Relaxed point defects in TiGeTe6 (C2/m)

Each is one defect in a periodic cell, named by the atoms that it adds and removes. Nearby atoms may have rearranged, and its site needn't be the most stable one. Unless it was free, the lattice is the bulk crystal's, which may come from another functional.

Te in place of one Ge atom (Ge9Te61Ti10, charge -4), relaxed in r2SCAN+rVV10:
80
Lattice="-7.1444 9.7897 0.0392 -7.1444 -9.7897 0.0392 -4.4565 0 17.0584" pbc="T T T"
Te -4.544 -3.827 0.33
Te -11.984 2.027 0.335
Te -4.426 3.756 0.337
Te -11.998 -2.019 0.361
Te -5.12 0.021 0.386
Te -6.3 5.783 1.846
Te -6.376 -5.827 1.903
Te -6.409 -2.063 1.889
Te -13.442 0.011 1.862
Te -6.489 2.014 1.977
Te -3.512 -0.004 3.045
Te -10.56 1.98 3.128
Te -10.575 5.876 3.146
Te -10.563 -5.931 3.173
Te -10.55 -1.986 3.15
Te -7.162 7.744 4.128
Te -7.174 -7.767 4.182
Te -7.145 -3.953 4.312
Ti -5.05 -1.969 4.4
Te -7.172 -0.055 4.392
Ti -12.123 0.009 4.385
Ti -5.06 1.939 4.429
Te -7.14 3.931 4.353
Ti -12.147 -3.934 4.462
Ti -12.156 3.911 4.461
Te -3.562 -0.013 5.9
Te -10.673 -5.859 6.044
Te -10.713 -1.894 5.974
Te -10.703 1.894 5.963
Te -10.646 5.866 6.015
Te -14.226 -0.037 6.278
Ge -5.94 -1.94 6.898
Ge -5.923 1.949 6.928
Ge -13.052 -3.883 7.012
Ge -13.044 3.895 6.992
Te -7.512 -3.908 7.892
Te -7.552 -0.004 7.887
Te -7.483 3.903 7.937
Te -14.735 2.182 8.249
Te -14.76 -2.222 8.334
Te -4.288 -1.935 9.131
Te -4.284 1.943 9.14
Te -11.366 -3.909 9.193
Te -11.37 3.94 9.177
Te -11.33 -0.003 9.288
Ge -5.873 -3.904 10.108
Ge -5.915 -0.002 10.115
Ge -5.85 3.927 10.147
Ge -12.904 -1.909 10.243
Ge -12.906 1.925 10.205
Te -8.245 -5.873 11.233
Te -8.235 -1.962 11.237
Te -8.201 1.986 11.226
Te -15.355 0.007 11.307
Te -8.226 5.908 11.265
Te -11.623 7.827 12.582
Te -11.611 -7.764 12.708
Ti -6.618 -3.888 12.655
Ti -6.569 -0.002 12.657
Ti -13.787 2.004 12.706
Te -11.624 3.945 12.728
Ti -6.633 3.922 12.686
Te -11.63 -3.907 12.765
Ti -13.758 -1.955 12.761
Te -11.624 0.077 12.773
Te -8.111 -5.813 14.087
Te -8.043 -1.913 14.104
Te -8.042 1.914 14.104
Te -8.133 5.851 14.104
Te -15.214 0.025 14.156
Te -4.902 -0.039 14.972
Te -12.295 -5.877 15.149
Te -12.214 1.954 15.054
Te -12.241 5.874 15.114
Te -12.238 -2.014 15.168
Te -6.471 -1.886 16.708
Te -6.523 1.857 16.714
Te -13.55 0.012 16.787
Te -13.802 3.993 16.831
Te -13.844 -3.964 16.894

Te in place of one Ge atom (Ge9Te61Ti10, charge -6), relaxed in r2SCAN+rVV10:
80
Lattice="-7.1444 9.7897 0.0392 -7.1444 -9.7897 0.0392 -4.4565 0 17.0584" pbc="T T T"
Te -4.668 -3.862 0.307
Te -12.134 -2.102 0.324
Te -4.59 0.034 0.306
Te -12.163 2.064 0.322
Te -4.641 3.88 0.311
Te -13.445 -0.018 1.793
Te -6.332 -1.948 1.86
Te -6.325 1.943 1.856
Te -6.548 -5.765 2.085
Te -6.507 5.764 2.066
Te -10.624 2 3.031
Te -10.621 -5.876 3.116
Te -10.6 -2.028 3.057
Te -3.406 -0.024 3.092
Te -10.637 5.838 3.107
Te -7.157 -7.834 4.232
Te -7.158 7.795 4.24
Ti -12.11 -0.015 4.338
Te -7.122 -0.034 4.253
Te -7.15 -4.004 4.418
Ti -5.024 -1.977 4.397
Ti -5.009 1.935 4.399
Te -7.139 3.917 4.382
Ti -12.159 -3.923 4.505
Ti -12.164 3.889 4.512
Te -10.639 -1.916 5.906
Te -3.517 -0.014 5.948
Te -10.632 1.883 5.894
Te -10.66 -5.884 6.016
Te -10.656 5.852 6.009
Te -14.007 -0.015 6.401
Ge -5.891 -1.951 6.906
Ge -5.892 1.939 6.901
Ge -13.052 -3.896 7.024
Ge -13.047 3.886 7.036
Te -7.468 -3.887 7.903
Te -7.529 -0.008 7.892
Te -7.471 3.872 7.888
Te -7.699 -7.448 8.319
Te -7.715 7.42 8.289
Te -4.285 1.951 9.138
Te -11.356 -3.889 9.203
Te -4.285 -1.942 9.154
Te -11.453 0.019 9.157
Te -11.35 3.919 9.223
Ge -5.85 -3.91 10.136
Ge -5.925 0.007 10.124
Ge -5.846 3.929 10.125
Ge -12.967 -1.908 10.175
Ge -12.956 1.935 10.205
Te -8.199 -1.958 11.196
Te -8.183 1.989 11.185
Te -8.284 -5.893 11.311
Te -15.393 0.023 11.295
Te -8.274 5.914 11.298
Te -11.616 -7.758 12.607
Te -11.641 7.803 12.633
Ti -6.618 -3.916 12.67
Te -11.607 -3.798 12.66
Ti -13.781 -1.962 12.708
Ti -6.572 0.022 12.694
Ti -13.785 1.993 12.744
Te -11.633 3.91 12.721
Ti -6.579 3.949 12.667
Te -11.634 0.031 12.761
Te -8.105 -5.825 14.132
Te -8.069 -1.931 14.084
Te -15.251 0.005 14.137
Te -8.057 1.986 14.084
Te -8.054 5.857 14.133
Te -12.156 -5.935 15.085
Te -12.208 -1.958 15.072
Te -5.077 0.023 15.141
Te -12.239 1.924 15.126
Te -12.228 5.886 15.113
Te -13.417 -3.971 16.833
Te -6.733 -1.937 16.764
Te -13.639 -0.012 16.804
Te -6.777 1.957 16.766
Te -13.474 3.955 16.874
